Relaxed crystal structures

NaCoF3 (Cmcm), relaxed in PBEsol:
{"group": "Cmcm", "cell": {"a": 3.017, "b": 10.038, "c": 7.441}, "sites": [["Na", "4c", 0, 0.2537, 0.25], ["Co", "4a", 0, 0, 0], ["F", "4c", 0, 0.9252, 0.25], ["F", "8f", 0, 0.6304, 0.4414]]}

Na2ZnCoF6 (C2/m), relaxed in r2SCAN+U:
{"group": "C2/m", "cell": {"a": 9.984, "b": 3.048, "c": 7.445, "beta": 90.38}, "sites": [["Co", "2a", 0, 0, 0], ["Zn", "2c", 0, 0, 0.5], ["Na", "4i", 0.2536, 0, 0.252], ["F", "4i", 0.9226, 0, 0.2507], ["F", "4i", 0.6302, 0, 0.4413], ["F", "4i", 0.6306, 0, 0.0623]]}

ZnF2 (Fm-3m), relaxed in r2SCAN+U:
{"group": "Fm-3m", "cell": {"a": 4.985}, "sites": [["Zn", "4a", 0, 0, 0], ["F", "8c", 0.25, 0.25, 0.25]]}

CoF2 (Fm-3m), relaxed in HSE06:
{"group": "Fm-3m", "cell": {"a": 4.995}, "sites": [["Co", "4a", 0, 0, 0], ["F", "8c", 0.25, 0.25, 0.25]]}
